Relaxed structures: R-3m LiRhO2(10-14) on I-4 InPS4(100)

3 cells of LiRhO2(10-14) on 1 of InPS4(100), with [20-2-1] along [010]; the film is strained by −0.5% and −3.3% in the plane and +2.1% along its normal. The learned potential PET-MAD placed the film on the substrate, for up to three pairs of terminations. DFT then relaxed up to 6 Å on each side of the interface, with the rest of the substrate held and the rest of the film rigid, and the same atoms of each slab alone.

The interface (7 In, 27 Li, 54 O, 7 P, 27 Rh and 28 S atoms), relaxed in r2SCAN+rVV10:
150
Lattice="5.6373 0 0 0 9.0581 0 0 0 51.84" pbc="T T F"
S 3.793 7.943 6.641
S 1.341 5.667 6.795
P 2.586 6.724 7.798
In 5.181 8.206 8.643
S 4.073 5.721 8.954
S 1.815 7.907 9.352
S 1.068 3.353 9.455
S 4.233 1.204 9.715
P 5.627 2.244 10.796
In 2.818 4.534 10.798
S 1.331 1.145 11.871
S 4.546 3.345 12.151
S 3.909 7.874 12.273
S 1.47 5.713 12.53
In 0 0 13.621
P 2.819 6.794 13.621
S 4.167 5.713 14.712
S 1.728 7.874 14.97
S 1.091 3.345 15.091
S 4.289 1.184 15.349
P 0 2.265 16.44
In 2.819 4.529 16.44
S 1.349 1.184 17.53
S 4.546 3.345 17.788
S 3.909 7.874 17.91
S 1.47 5.713 18.168
In 0 0 19.258
P 2.819 6.794 19.258
S 4.167 5.713 20.349
S 1.741 7.891 20.614
S 1.119 3.545 20.857
S 4.393 1.241 21.025
P 0.093 2.316 22.145
In 2.887 4.647 22.228
S 4.734 7.351 23.112
S 1.524 1.347 23.23
S 4.6 3.332 23.526
S 1.892 6.098 24.137
P 3.726 6.798 24.744
In 0.619 8.629 24.839
S 3.555 8.689 25.78
S 4.591 5.394 25.92
Li 0.926 5.622 27.964
Rh 3.729 8.605 28.014
O 5.079 1.055 28.08
Li 0.882 2.578 28.105
Rh 3.798 2.582 28.097
Rh 3.863 5.597 28.067
O 2.346 1.076 28.198
O 5.156 4.044 28.22
O 2.427 4.114 28.2
O 2.396 7.069 28.212
O 5.115 7.156 28.22
Li 0.828 8.621 28.181
Li 5.1 1.035 30.145
O 3.618 2.572 30.062
O 3.646 8.627 30.127
Rh 2.267 1.071 30.231
Rh 2.265 4.086 30.232
Li 5.122 4.123 30.187
O 3.624 5.593 30.167
Rh 2.271 7.105 30.236
Li 5.089 7.109 30.19
O 0.886 2.568 30.349
O 0.91 5.594 30.369
O 0.904 8.629 30.355
O 2.126 1.07 32.309
O 2.122 4.081 32.309
Li 3.573 5.598 32.339
O 2.123 7.112 32.312
Li 3.57 8.617 32.347
Rh 0.739 2.575 32.392
Rh 0.749 5.597 32.4
Rh 0.745 8.62 32.398
O 4.993 1.07 32.49
Li 3.53 2.578 32.487
O 4.997 4.085 32.489
O 5.004 7.107 32.492
Li 2.031 1.07 34.541
Rh 4.849 1.068 34.541
O 0.595 2.579 34.454
Li 2.031 4.089 34.541
Rh 4.849 4.088 34.541
O 0.595 5.598 34.454
Li 2.031 7.109 34.541
Rh 4.849 7.107 34.541
O 0.595 8.617 34.454
O 3.464 2.578 34.624
O 3.464 5.597 34.624
O 3.464 8.616 34.624
O 4.704 1.069 36.599
O 4.704 4.088 36.599
O 4.704 7.107 36.599
Li 0.503 2.579 36.686
Rh 3.321 2.578 36.686
Li 0.503 5.599 36.686
Rh 3.321 5.597 36.686
Li 0.503 8.618 36.686
Rh 3.321 8.617 36.686
O 1.936 1.068 36.769
O 1.936 4.087 36.769
O 1.936 7.107 36.769
O 3.176 2.579 38.744
O 3.176 5.598 38.744
O 3.176 8.617 38.744
Rh 1.794 1.068 38.831
Li 4.612 1.07 38.831
Rh 1.794 4.088 38.831
Li 4.612 4.089 38.831
Rh 1.794 7.107 38.831
Li 4.612 7.109 38.831
O 0.408 2.578 38.914
O 0.408 5.597 38.914
O 0.408 8.616 38.914
O 1.645 1.066 40.888
Li 3.091 2.578 40.887
O 1.645 4.085 40.888
Li 3.091 5.598 40.887
O 1.645 7.105 40.888
Li 3.091 8.617 40.887
O 4.505 1.066 41.016
Rh 0.257 2.577 40.964
O 4.505 4.085 41.016
Rh 0.257 5.596 40.964
O 4.505 7.105 41.016
Rh 0.257 8.615 40.964
O 0.076 2.574 43.003
O 0.076 5.594 43.003
O 0.076 8.613 43.003
Rh 4.338 1.065 43.104
Rh 4.338 4.085 43.104
Rh 4.338 7.104 43.104
Li 1.482 1.069 43.202
Li 1.482 4.088 43.202
Li 1.482 7.108 43.202
O 2.973 2.572 43.267
O 2.973 5.592 43.267
O 2.973 8.611 43.267
O 1.487 1.063 45.222
O 4.241 1.061 45.153
Li 0.098 2.58 45.23
Rh 2.823 2.573 45.247
O 1.487 4.082 45.222
O 4.241 4.08 45.153
Li 0.098 5.6 45.23
Rh 2.823 5.592 45.247
O 1.487 7.101 45.222
O 4.241 7.1 45.153
Li 0.098 8.619 45.23
Rh 2.823 8.612 45.247

The strained slab of R-3m LiRhO2(10-14) alone (27 Li, 54 O and 27 Rh atoms), relaxed in r2SCAN+rVV10:
108
Lattice="5.6373 0 0 0 9.0581 0 0 0 30.24" pbc="T T F"
O 5.162 1.062 6.528
Rh 3.844 2.571 6.527
O 5.162 4.081 6.528
Rh 3.844 5.591 6.527
O 5.163 7.1 6.528
Rh 3.844 8.61 6.527
O 2.41 1.061 6.637
Li 0.926 2.575 6.562
O 2.41 4.081 6.637
Li 0.926 5.595 6.562
O 2.41 7.1 6.637
Li 0.926 8.614 6.562
O 3.666 2.571 8.5
O 3.666 5.59 8.5
O 3.666 8.61 8.5
Li 5.162 1.063 8.576
Li 5.162 4.082 8.576
Li 5.162 7.102 8.576
Rh 2.307 1.062 8.671
Rh 2.307 4.081 8.671
Rh 2.307 7.1 8.671
O 0.936 2.571 8.792
O 0.936 5.59 8.792
O 0.936 8.61 8.792
O 2.144 1.062 10.759
Rh 0.759 2.571 10.834
O 2.144 4.081 10.759
Rh 0.759 5.591 10.834
O 2.144 7.1 10.759
Rh 0.759 8.61 10.834
O 5.009 1.062 10.922
Li 3.55 2.572 10.921
O 5.009 4.081 10.922
Li 3.551 5.591 10.918
O 5.009 7.1 10.922
Li 3.551 8.611 10.919
O 0.607 2.571 12.89
O 0.607 5.591 12.89
O 0.607 8.61 12.89
Li 2.043 1.063 12.976
Rh 4.862 1.061 12.976
Li 2.043 4.082 12.976
Rh 4.862 4.081 12.976
Li 2.043 7.101 12.976
Rh 4.862 7.1 12.976
O 3.477 2.571 13.06
O 3.477 5.59 13.06
O 3.477 8.609 13.06
O 4.717 1.062 15.035
O 4.717 4.081 15.035
O 4.717 7.101 15.035
Li 0.515 2.572 15.121
Rh 3.334 2.571 15.121
Li 0.515 5.592 15.121
Rh 3.334 5.59 15.121
Li 0.515 8.611 15.121
Rh 3.334 8.61 15.121
O 1.949 1.061 15.205
O 1.949 4.08 15.205
O 1.949 7.1 15.205
O 3.189 2.571 17.18
O 3.189 5.591 17.18
O 3.189 8.61 17.18
Rh 1.806 1.061 17.266
Li 4.625 1.063 17.266
O 0.421 2.571 17.349
Rh 1.806 4.081 17.266
Li 4.625 4.082 17.266
O 0.421 5.59 17.349
Rh 1.806 7.1 17.266
Li 4.625 7.101 17.266
O 0.421 8.609 17.349
O 1.658 1.059 19.323
Li 3.103 2.571 19.323
O 1.658 4.079 19.323
Li 3.103 5.591 19.323
O 1.658 7.098 19.323
Li 3.103 8.61 19.323
Rh 0.269 2.57 19.4
Rh 0.269 5.589 19.4
Rh 0.269 8.608 19.4
O 4.518 1.059 19.452
O 4.518 4.078 19.452
O 4.518 7.098 19.452
O 0.088 2.567 21.439
O 0.088 5.587 21.439
O 0.088 8.606 21.439
Rh 4.35 1.058 21.539
Rh 4.35 4.077 21.539
Rh 4.35 7.097 21.539
Li 1.495 1.062 21.638
Li 1.495 4.082 21.638
Li 1.495 7.101 21.638
O 2.985 2.565 21.703
O 2.985 5.585 21.703
O 2.985 8.604 21.703
O 4.253 1.054 23.588
O 4.253 4.073 23.588
O 4.253 7.093 23.588
O 1.5 1.056 23.657
Li 0.111 2.573 23.665
Rh 2.836 2.566 23.683
O 1.5 4.075 23.657
Li 0.111 5.593 23.665
Rh 2.836 5.585 23.683
O 1.5 7.095 23.657
Li 0.111 8.612 23.665
Rh 2.836 8.605 23.683
